Relaxed structures from a DFT study of an O vacancy near the interface of amorphous HfO2 on amorphous In3GaZn2O8

They can include metastable forms and reference structures, such as a clean host or a free molecule. Learned potentials proposed many of the starting structures, and made any amorphous part.

A reaction's end (Ga10H2Hf40In30O159Zn20), relaxed in r2SCAN:
261
Lattice="11 0 0 0 11 0 0 0 26.6804" pbc="T T T"
O 4.316 5.733 0.294
In 1.722 9.286 0.302
O 5.069 10.975 0.471
Ga 0.821 4.092 0.73
O 3.485 8.267 0.691
O 10.462 5.374 0.833
In 9.614 1.831 0.965
Zn 5.054 1.852 1.071
O 0.414 7.766 1.102
O 6.971 5.295 1.404
Zn 6.898 7.405 1.407
O 8.85 7.344 1.535
O 7.392 9.657 1.455
In 9.626 9.375 1.814
O 0.533 2.629 1.875
O 0.709 10.203 1.922
O 1.924 5.048 1.976
In 4.838 9.521 1.992
In 3.671 6.484 2.103
In 1.797 0.978 2.198
In 8.864 5.269 2.305
Zn 7.24 0.362 2.395
O 3.543 2.167 2.389
Ga 0.749 6.473 2.412
O 9.238 0.385 2.477
O 6.377 2.221 2.525
Zn 5.947 4.092 2.487
O 9.098 3.198 2.729
O 5.388 7.606 2.727
O 3.131 10.414 2.98
Zn 3.019 3.792 3.328
O 2.144 7.335 3.29
O 4.59 5.011 3.461
O 10.518 5.867 3.636
O 5.791 10.666 3.581
Zn 4.32 0.914 3.791
In 1.575 9.227 3.81
O 10.292 9.053 3.896
Zn 7.754 2.419 3.96
In 10.946 3.463 3.968
O 0.699 1.315 4.213
O 7.883 5.614 4.207
In 9.982 0.104 4.542
In 5.77 6.574 4.655
In 9.251 7.36 4.699
O 8.027 0.67 4.94
O 1.846 3.851 4.854
O 7.28 8.07 4.905
O 3.536 1.403 5.431
In 6.661 9.92 5.384
O 7.044 3.081 5.655
O 9.771 3.679 5.661
Ga 8.068 4.654 5.839
O 3.881 6.886 5.752
O 1.9 9.153 5.873
In 1.564 1.439 6.191
In 2.61 5.253 6.221
O 6.302 5.469 6.346
O 4.763 9.717 6.416
O 10.766 0.123 6.532
O 9.89 8.013 6.569
Ga 3.431 8.422 6.638
Ga 4.255 0.454 6.837
Zn 5.479 3.573 6.817
In 7.648 1.443 6.944
Zn 0.327 9.231 6.989
O 7.511 10.371 7.251
O 5.58 1.568 7.425
O 8.784 5.378 7.438
O 0.995 5.58 7.448
O 3.791 4.15 7.487
In 10.535 4.038 7.682
O 2.735 0.456 7.855
Ga 9.12 7.123 7.936
O 0.848 2.363 7.965
O 9.069 2.336 8.12
Zn 6.466 6.044 8.139
O 2.996 8.104 8.471
In 10.357 0.617 8.572
O 6.367 4.064 8.78
O 7.526 7.6 8.775
O 0.551 9.767 8.909
Zn 1.374 6.671 8.991
In 7.048 9.725 9.14
O 10.375 7.044 9.289
Zn 5.403 1.314 9.405
Zn 2.135 2.081 9.391
In 2.663 10.014 9.419
In 4.367 4.451 9.498
O 4.899 10.398 9.672
O 7.261 1.153 9.764
In 8.02 3.346 9.77
O 10.036 4.273 9.824
O 5.329 6.402 9.76
O 9.097 10.035 9.78
O 4.017 2.469 9.952
O 2.699 5.609 10.183
Ga 10.537 8.788 10.279
O 10.45 1.229 10.547
In 3.706 7.413 10.55
O 2.319 0.523 10.775
Ga 9.8 5.931 10.804
O 1.291 7.83 10.761
In 6.972 7.073 11.023
O 1.658 2.997 11.21
O 7.994 5.285 11.199
O 6.593 9.097 11.18
In 8.559 0.569 11.271
O 9.159 7.669 11.362
In 10.62 3.064 11.627
Ga 5.091 10.116 11.62
O 3.469 9.114 11.684
O 8.504 2.727 11.788
Zn 0.76 0.38 11.857
In 3.567 1.933 11.978
In 2.083 4.841 12.06
O 10.875 9.664 12.098
O 4.042 4.033 12.241
O 10.905 5.256 12.19
O 5.421 0.883 12.339
O 5.3 6.75 12.534
In 1.401 8.284 12.795
Zn 8.098 4.321 12.916
In 9.171 8.808 13.109
O 8.062 10.683 13.062
O 10.816 1.492 13.2
Ga 4.982 5.124 13.319
H 7.604 2.078 13.464
O 2.262 6.413 13.515
O 2.635 0.953 13.618
O 5.198 9.808 13.682
O 1.263 3.854 13.947
O 6.457 4.2 13.896
Zn 5.832 7.988 13.945
O 10.696 7.52 13.962
O 7.712 7.796 14.104
Hf 6.394 0.351 14.228
H 7.603 2.162 14.218
Zn 3.356 10.266 14.281
O 9.339 4.578 14.385
Hf 0.135 5.595 14.375
Zn 9.791 0.71 14.732
Hf 1.219 2.015 14.685
O 2.22 8.702 14.75
O 4.358 5.226 15.134
O 5.224 1.974 15.327
Hf 3.103 6.889 15.43
O 0.468 10.912 15.411
O 8.111 0.291 15.468
Zn 8.49 6.791 15.457
O 10.49 2.419 15.744
O 4.885 7.892 15.672
Hf 5.912 3.922 15.818
O 1.553 5.705 16.014
O 2.578 2.411 16.236
O 7.243 5.416 16.199
O 5.821 10.67 16.157
O 7.573 2.754 16.324
O 10.073 5.962 16.277
O 3.083 10.619 16.256
Hf 9.276 3.904 16.397
Hf 1.304 9.663 16.645
Hf 4.283 1.01 16.85
O 7.609 7.812 17.067
Hf 5.795 8.857 17.168
Hf 7.814 0.894 17.334
O 2.483 7.768 17.336
O 10.77 8.271 17.396
O 0.019 4.095 17.684
Hf 0.629 6.41 17.715
O 9.47 10.623 17.706
Hf 1.867 3.314 17.87
O 5.613 4.307 17.993
Hf 7.039 5.959 18.135
O 8.522 4.584 18.243
O 5.948 1.28 18.277
O 9.234 2.009 18.312
O 5.303 7.294 18.43
Hf 9 8.748 18.369
O 4.47 9.875 18.464
O 7.198 9.959 18.496
O 1.313 10.63 18.451
O 3.468 2.047 18.574
O 2.168 5.101 18.75
O 0.944 2.043 19.098
Hf 10.487 0.509 19.247
O 8.242 7.094 19.448
Hf 3.562 8.112 19.362
Hf 5.267 2.924 19.49
Hf 9.957 3.635 19.484
O 10.648 5.886 19.517
O 1.485 7.69 19.75
Hf 2.518 0.687 20.014
O 9.988 9.417 20.022
Hf 5.893 10.604 20.011
O 6.92 2.746 20.441
O 4.584 1.073 20.634
O 3.623 6.549 20.641
O 9.861 1.891 20.728
Hf 1.499 5.737 20.661
O 2.746 9.717 20.687
O 8.716 4.538 20.756
O 5.093 8.997 20.886
O 0.689 0.156 20.982
O 0.477 3.953 20.999
O 4.376 3.781 21.082
Hf 9.265 6.389 21.131
Hf 0.72 9.061 21.202
O 7.35 10.71 21.309
O 2.344 1.937 21.632
O 0.088 6.976 21.886
Hf 0.354 2.118 22.099
Hf 7.506 3.62 22.113
O 8.044 7.67 22.075
O 6.383 5.317 22.303
Hf 4.362 5.559 22.284
O 2.226 5.632 22.533
Hf 4.167 2.168 22.643
Hf 3.913 9.156 22.593
Hf 8.241 9.591 22.627
O 1.983 8.564 22.793
O 10.253 9.415 22.778
O 4.211 0.063 23.054
O 8.778 5.353 23.079
O 6.202 2.386 23.192
O 8.933 2.634 23.267
O 4.827 7.405 23.252
O 4.026 4.045 23.59
O 0.631 0.675 23.715
O 0.474 3.253 23.785
Hf 7.226 6.675 23.809
Hf 1.325 6.889 23.838
O 7.277 8.734 24.202
O 8.652 10.97 24.19
O 3.238 1.855 24.518
Hf 9.761 4.186 24.536
Hf 7.541 1.708 24.673
Hf 10.514 10.248 24.703
O 3.777 9.21 24.801
O 6.142 0.219 24.883
O 5.726 5.778 24.947
O 10.901 5.916 24.864
O 2.811 6.305 24.989
Hf 4.127 0.128 25.247
O 0.593 8.501 25.225
Hf 1.194 1.865 25.297
O 8.021 3.553 25.427
O 8.366 6.361 25.461
Hf 3.862 4.295 25.583
Hf 4.47 7.392 25.609
O 10.587 3.091 26.15
Hf 7.271 9.917 26.079
O 10.845 0.549 26.197
O 9.277 9.172 26.185
O 5.287 3.118 26.313
O 2.153 3.526 26.252
Zn 6.741 4.695 26.287
Hf 10.012 7.126 26.344
O 2.382 0.3 26.417
O 6.088 8.249 26.468
O 7.95 0.978 26.584

A reaction's end (Ga10H2Hf40In30O159Zn20), relaxed in r2SCAN:
261
Lattice="11 0 0 0 11 0 0 0 26.6804" pbc="T T T"
O 4.343 5.752 0.321
In 1.725 9.265 0.267
O 5.077 0.014 0.504
Ga 0.834 4.096 0.742
O 3.476 8.271 0.715
O 10.498 5.4 0.895
In 9.623 1.844 0.959
Zn 5.078 1.881 1.083
O 0.407 7.79 1.119
O 7.004 5.308 1.425
Zn 6.905 7.398 1.422
O 7.415 9.671 1.478
O 8.852 7.351 1.57
In 9.61 9.397 1.794
O 0.583 2.623 1.909
O 0.696 10.22 1.898
In 1.873 0.962 1.996
O 1.94 5.067 1.97
In 4.862 9.515 1.955
In 3.657 6.513 2.106
Zn 7.223 0.421 2.311
In 8.884 5.269 2.336
O 3.571 2.162 2.406
Ga 0.734 6.467 2.405
O 9.234 0.411 2.478
O 6.431 2.28 2.509
Zn 5.935 4.123 2.465
O 5.382 7.615 2.746
O 9.14 3.202 2.755
O 3.124 10.414 2.923
Zn 3.028 3.803 3.278
O 2.116 7.351 3.288
O 4.597 5.026 3.456
O 5.776 10.713 3.537
O 10.506 5.927 3.655
In 1.532 9.258 3.707
Zn 4.239 0.863 3.827
O 10.262 9.088 3.882
Zn 7.753 2.447 3.978
In 10.99 3.384 3.98
O 7.89 5.616 4.234
O 0.683 1.27 4.251
In 9.934 0.123 4.521
In 5.771 6.59 4.651
In 9.237 7.374 4.668
O 1.851 3.954 4.763
O 7.284 8.108 4.825
O 7.999 0.7 4.938
In 6.634 9.945 5.317
O 3.483 1.344 5.474
O 9.788 3.663 5.633
O 3.838 6.925 5.65
O 7.049 3.094 5.684
O 1.842 9.299 5.759
Ga 8.075 4.654 5.863
In 1.53 1.153 6.223
In 2.606 5.283 6.182
O 6.308 5.52 6.345
O 4.736 9.71 6.315
O 10.653 0.031 6.515
O 9.892 7.924 6.547
Ga 3.352 8.468 6.522
Zn 5.476 3.577 6.841
Ga 4.244 0.409 6.889
In 7.614 1.42 6.984
Zn 0.313 9.155 6.982
O 7.476 10.34 7.179
O 5.55 1.562 7.398
O 1.011 5.557 7.429
O 3.797 4.221 7.456
O 8.802 5.3 7.466
In 10.602 3.986 7.643
O 2.716 0.304 7.882
O 0.85 2.252 7.911
Ga 9.116 7.057 7.938
O 9.072 2.332 8.09
Zn 6.345 6.071 8.154
O 2.845 8.082 8.257
In 10.312 0.564 8.557
O 6.295 4.048 8.734
O 7.503 7.588 8.698
O 0.512 9.753 8.852
Zn 1.453 6.717 8.958
In 7.016 9.716 9.088
O 10.4 7.027 9.263
Zn 5.409 1.31 9.424
Zn 2.126 1.925 9.351
In 4.29 4.457 9.506
In 2.646 9.803 9.503
O 7.269 1.045 9.621
O 4.911 10.372 9.579
In 8.041 3.48 9.671
O 9.075 9.999 9.731
O 10.154 4.239 9.757
O 5.252 6.41 9.787
O 3.98 2.447 9.871
O 2.638 5.628 10.219
Ga 10.522 8.779 10.251
O 10.458 1.167 10.514
O 2.318 0.451 10.747
O 1.324 7.976 10.693
Ga 9.799 5.891 10.754
O 8.015 5.286 10.898
In 7.016 7.056 10.953
In 3.759 7.194 11.054
O 6.609 9.075 11.129
In 8.524 0.555 11.21
O 1.67 2.949 11.203
O 9.18 7.647 11.339
In 10.617 3.032 11.526
O 8.511 2.69 11.594
O 3.511 9.136 11.597
Ga 5.121 10.12 11.553
Zn 0.762 0.378 11.85
In 3.579 1.918 11.918
O 4.048 4.07 12.121
In 2.028 4.792 12.103
O 10.843 9.674 12.094
O 5.446 0.884 12.194
O 10.858 5.213 12.177
O 5.399 6.777 12.51
In 1.387 8.337 12.769
O 8.108 10.601 13.003
In 9.188 8.732 13.111
O 10.806 1.521 13.158
O 2.619 6.587 13.186
Zn 7.977 3.462 13.255
Ga 4.949 5.149 13.263
O 2.663 1.022 13.601
O 5.229 9.858 13.624
H 7.453 1.959 13.779
O 6.341 4.179 13.878
O 10.75 7.463 13.875
O 1.237 3.923 13.978
Zn 5.87 8.051 13.95
O 7.728 7.746 14.123
Hf 6.568 0.336 14.158
Zn 3.441 10.376 14.335
O 9.191 4.458 14.427
Hf 10.938 5.534 14.356
Zn 9.804 0.704 14.703
Hf 1.2 2.021 14.678
O 2.256 8.796 14.67
O 4.295 5.337 15.031
H 5.08 1.979 15.168
Hf 3.119 7.02 15.349
O 0.518 10.942 15.376
O 8.17 0.21 15.469
Zn 8.297 6.753 15.596
O 10.454 2.381 15.711
O 4.893 8.03 15.66
Hf 5.818 4.028 15.828
O 1.464 5.931 15.818
O 2.472 2.372 16.24
O 9.967 5.929 16.235
O 5.858 10.922 16.161
O 7.426 2.774 16.337
O 3.135 10.73 16.295
Hf 9.259 3.817 16.444
O 6.905 5.537 16.421
Hf 1.38 9.754 16.675
Hf 4.32 1.213 16.919
O 7.64 7.98 17.073
Hf 5.809 8.989 17.179
Hf 7.781 0.913 17.318
O 4.654 3.384 17.333
O 2.499 7.848 17.289
O 10.791 8.299 17.366
O 0.126 4.132 17.591
Hf 0.628 6.425 17.631
O 9.501 10.719 17.701
Hf 2.003 3.333 17.908
O 9.224 2.122 18.236
O 8.598 4.676 18.199
Hf 9.055 8.844 18.341
O 5.945 1.302 18.361
Hf 7.082 6.081 18.389
O 5.318 7.466 18.421
O 4.492 9.967 18.503
O 7.224 10.072 18.505
O 1.298 10.7 18.482
O 3.353 1.909 18.702
O 2.177 5.201 18.705
O 0.887 2.17 19.133
Hf 10.489 0.601 19.246
O 5.934 4.869 19.32
Hf 10.029 3.715 19.437
Hf 3.598 8.195 19.37
Hf 5.241 3.036 19.46
O 10.674 5.902 19.496
O 8.353 7.238 19.516
O 1.49 7.755 19.753
O 10.016 9.511 20.013
Hf 5.905 10.74 20.04
Hf 2.496 0.703 20.117
O 6.828 2.505 20.522
Hf 1.527 5.812 20.628
O 3.632 6.611 20.634
O 4.521 1.069 20.744
O 9.813 1.982 20.709
O 8.689 4.551 20.715
O 2.721 9.74 20.74
O 5.081 9.073 20.899
O 0.632 0.217 21.021
O 0.466 4.032 21.044
O 4.268 3.721 21.136
Hf 9.304 6.378 21.154
Hf 0.702 9.102 21.202
O 7.344 10.689 21.38
O 2.291 1.962 21.732
O 0.108 7.009 21.886
Hf 7.506 3.525 22.021
Hf 0.303 2.182 22.096
O 8.04 7.638 22.104
Hf 4.394 5.525 22.206
O 6.407 5.233 22.382
O 2.264 5.669 22.522
Hf 3.912 9.159 22.595
Hf 4.152 2.181 22.657
Hf 8.212 9.555 22.669
O 1.97 8.591 22.827
O 10.226 9.419 22.804
O 4.19 0.059 23.116
O 8.852 5.371 23.078
O 6.196 2.391 23.257
O 8.922 2.629 23.283
O 4.807 7.39 23.266
O 4.038 4.084 23.619
O 0.599 0.7 23.73
O 0.449 3.282 23.823
Hf 7.258 6.613 23.808
Hf 1.355 6.89 23.826
O 7.268 8.677 24.264
O 8.621 10.943 24.25
O 3.222 1.867 24.563
Hf 9.733 4.227 24.554
Hf 7.532 1.723 24.682
Hf 10.51 10.268 24.7
O 6.136 0.212 24.915
O 10.934 5.931 24.899
O 3.757 9.218 24.854
O 5.761 5.81 24.998
O 2.807 6.32 25.043
O 0.588 8.522 25.24
Hf 4.129 0.141 25.261
Hf 1.178 1.909 25.277
O 8.045 3.533 25.487
O 8.409 6.285 25.483
Hf 3.864 4.323 25.593
Hf 4.489 7.396 25.593
Hf 7.276 9.915 26.084
O 10.849 0.58 26.21
O 10.599 3.13 26.198
O 9.286 9.168 26.215
O 5.297 3.154 26.348
O 2.169 3.528 26.281
Zn 6.754 4.696 26.306
Hf 10.031 7.131 26.354
O 2.389 0.326 26.505
O 7.934 0.981 26.635
O 6.047 8.301 26.556

A reaction's end (Ga10H2Hf40In30O159Zn20), relaxed in r2SCAN:
261
Lattice="11 0 0 0 11 0 0 0 26.6804" pbc="T T T"
O 4.283 5.752 0.309
In 1.689 9.303 0.317
O 5.039 10.993 0.486
Ga 0.788 4.111 0.745
O 3.453 8.285 0.706
O 10.427 5.391 0.847
In 9.581 1.849 0.981
Zn 5.024 1.871 1.087
O 0.383 7.782 1.117
O 6.939 5.314 1.42
Zn 6.866 7.423 1.422
O 7.36 9.676 1.472
O 8.817 7.363 1.55
In 9.593 9.394 1.829
O 0.502 2.646 1.889
O 0.677 10.22 1.937
O 1.891 5.067 1.991
In 4.806 9.54 2.008
In 3.639 6.503 2.119
In 1.767 0.995 2.205
In 8.833 5.287 2.321
Zn 7.208 0.38 2.413
O 3.513 2.185 2.405
Ga 0.717 6.492 2.429
O 9.206 0.403 2.492
O 6.347 2.24 2.54
Zn 5.915 4.111 2.504
O 9.068 3.216 2.744
O 5.356 7.625 2.743
O 3.098 10.432 2.995
Zn 2.987 3.81 3.342
O 2.113 7.355 3.306
O 4.558 5.029 3.476
O 5.757 10.684 3.598
O 10.486 5.886 3.651
Zn 4.285 0.932 3.808
In 1.543 9.247 3.827
O 10.26 9.072 3.911
Zn 7.724 2.438 3.975
In 10.915 3.479 3.984
O 0.667 1.332 4.228
O 7.85 5.632 4.223
In 9.95 0.122 4.558
In 5.738 6.593 4.671
In 9.219 7.378 4.715
O 1.815 3.872 4.867
O 7.248 8.089 4.921
O 7.995 0.688 4.955
O 3.503 1.418 5.45
In 6.629 9.938 5.4
O 7.013 3.099 5.67
O 9.74 3.698 5.676
O 3.849 6.904 5.768
Ga 8.036 4.672 5.854
O 1.87 9.172 5.89
In 1.532 1.452 6.208
In 2.577 5.271 6.236
O 6.27 5.487 6.36
O 4.733 9.733 6.435
O 10.734 0.139 6.548
O 9.859 8.03 6.585
Ga 3.399 8.44 6.657
Zn 5.447 3.59 6.83
Ga 4.223 0.47 6.857
In 7.617 1.461 6.959
Zn 0.296 9.247 7.007
O 7.482 10.39 7.266
O 5.548 1.586 7.44
O 3.759 4.167 7.5
O 8.753 5.395 7.453
O 0.964 5.598 7.465
In 10.504 4.055 7.697
O 2.703 0.472 7.874
O 0.816 2.38 7.98
Ga 9.09 7.141 7.951
O 9.038 2.354 8.135
Zn 6.435 6.061 8.153
O 2.965 8.12 8.489
In 10.324 0.634 8.588
O 6.335 4.081 8.794
O 7.495 7.618 8.789
O 0.519 9.784 8.926
Zn 1.346 6.693 9.006
In 7.015 9.743 9.154
O 10.345 7.062 9.304
Zn 5.372 1.336 9.421
Zn 2.104 2.097 9.405
In 2.632 10.028 9.441
In 4.333 4.47 9.51
O 4.87 10.419 9.685
O 7.23 1.175 9.78
In 7.988 3.364 9.785
O 10.004 4.291 9.84
O 5.298 6.42 9.774
O 9.064 10.053 9.795
O 3.985 2.489 9.967
O 2.668 5.628 10.2
Ga 10.504 8.806 10.295
O 10.417 1.247 10.563
In 3.678 7.427 10.576
O 2.286 0.542 10.791
Ga 9.768 5.949 10.818
O 1.257 7.849 10.779
In 6.94 7.091 11.036
O 1.624 3.015 11.224
O 7.961 5.304 11.214
O 6.561 9.114 11.195
In 8.527 0.588 11.286
O 9.126 7.687 11.376
In 10.587 3.081 11.642
Ga 5.06 10.137 11.633
O 3.437 9.137 11.692
O 8.472 2.745 11.803
Zn 0.727 0.398 11.873
In 3.533 1.952 11.993
In 2.048 4.859 12.076
O 10.839 9.683 12.115
O 10.871 5.275 12.206
O 4.006 4.051 12.259
O 5.388 0.903 12.354
O 5.258 6.769 12.545
In 1.362 8.301 12.813
Zn 8.064 4.339 12.93
In 9.134 8.826 13.123
O 8.027 10.702 13.077
O 10.783 1.51 13.216
Ga 4.946 5.143 13.334
H 7.572 2.096 13.484
O 2.227 6.432 13.531
O 2.601 0.971 13.634
O 5.163 9.828 13.696
O 6.423 4.221 13.911
O 1.228 3.872 13.963
O 10.658 7.539 13.979
Zn 5.796 8.007 13.957
O 7.675 7.81 14.115
Hf 6.358 0.371 14.243
H 7.564 2.185 14.237
Zn 3.321 10.285 14.295
O 9.304 4.597 14.401
Hf 0.1 5.613 14.391
Zn 9.756 0.728 14.748
Hf 1.184 2.034 14.701
O 2.186 8.721 14.765
O 4.324 5.246 15.15
O 5.189 1.993 15.342
Hf 3.068 6.908 15.445
O 0.434 10.931 15.427
O 8.076 0.307 15.483
Zn 8.455 6.808 15.47
O 4.85 7.912 15.686
O 10.454 2.437 15.759
Hf 5.878 3.941 15.833
O 1.519 5.722 16.029
O 7.209 5.435 16.215
O 5.785 10.688 16.172
O 2.544 2.429 16.251
O 7.538 2.772 16.339
O 10.039 5.98 16.293
O 3.048 10.638 16.271
Hf 9.242 3.922 16.413
Hf 1.269 9.682 16.661
Hf 4.248 1.029 16.865
O 7.575 7.831 17.081
Hf 5.761 8.875 17.182
Hf 7.78 0.912 17.35
O 2.449 7.787 17.351
O 10.736 8.289 17.411
O 10.985 4.113 17.7
Hf 0.595 6.428 17.73
O 9.437 10.642 17.722
Hf 1.833 3.333 17.886
O 5.579 4.325 18.008
Hf 7.005 5.978 18.15
O 5.914 1.298 18.293
O 9.2 2.027 18.328
O 8.488 4.603 18.258
O 5.268 7.312 18.444
Hf 8.966 8.767 18.384
O 4.436 9.894 18.478
O 7.164 9.978 18.51
O 1.279 10.649 18.467
O 3.434 2.065 18.59
O 2.134 5.12 18.766
O 0.91 2.061 19.113
Hf 10.453 0.528 19.263
Hf 3.529 8.131 19.377
Hf 5.233 2.942 19.506
Hf 9.923 3.654 19.499
O 10.614 5.905 19.532
O 8.208 7.113 19.463
O 1.452 7.709 19.766
Hf 2.484 0.706 20.03
O 9.954 9.435 20.037
Hf 5.858 10.623 20.025
O 6.886 2.765 20.457
O 4.55 1.092 20.649
O 9.827 1.91 20.744
Hf 1.465 5.756 20.676
O 3.589 6.568 20.656
O 2.712 9.736 20.702
O 8.682 4.558 20.771
O 5.058 9.015 20.901
O 0.654 0.175 20.998
O 0.443 3.972 21.014
O 4.342 3.799 21.097
Hf 9.232 6.408 21.146
Hf 0.686 9.08 21.217
O 7.316 10.728 21.324
O 2.31 1.956 21.648
O 0.055 6.995 21.901
Hf 0.32 2.138 22.114
Hf 7.472 3.639 22.129
O 8.011 7.689 22.09
O 6.35 5.336 22.319
Hf 4.328 5.578 22.299
O 2.193 5.651 22.548
Hf 3.879 9.175 22.608
Hf 8.207 9.611 22.642
Hf 4.133 2.187 22.659
O 1.95 8.583 22.809
O 10.219 9.434 22.793
O 4.178 0.082 23.07
O 8.745 5.372 23.094
O 6.168 2.405 23.207
O 8.9 2.653 23.283
O 4.793 7.424 23.267
O 3.992 4.063 23.606
O 0.598 0.694 23.73
O 0.441 3.272 23.801
Hf 7.193 6.694 23.825
Hf 1.292 6.908 23.853
O 7.243 8.753 24.217
O 8.619 10.989 24.205
O 3.204 1.873 24.533
Hf 9.727 4.205 24.552
Hf 7.508 1.727 24.688
Hf 10.48 10.267 24.719
O 3.742 9.23 24.817
O 6.108 0.238 24.898
O 10.867 5.935 24.88
O 5.693 5.797 24.962
O 2.777 6.324 25.005
O 0.56 8.52 25.24
Hf 4.094 0.147 25.263
Hf 1.161 1.884 25.312
O 7.987 3.572 25.442
O 8.332 6.38 25.476
Hf 3.829 4.314 25.599
Hf 4.437 7.411 25.625
Hf 7.237 9.937 26.095
O 10.814 0.567 26.212
O 10.554 3.108 26.164
O 9.243 9.191 26.2
O 5.254 3.136 26.329
O 2.119 3.546 26.267
Zn 6.708 4.714 26.303
O 2.351 0.322 26.438
Hf 9.979 7.145 26.36
O 6.055 8.268 26.484
O 7.918 0.996 26.599
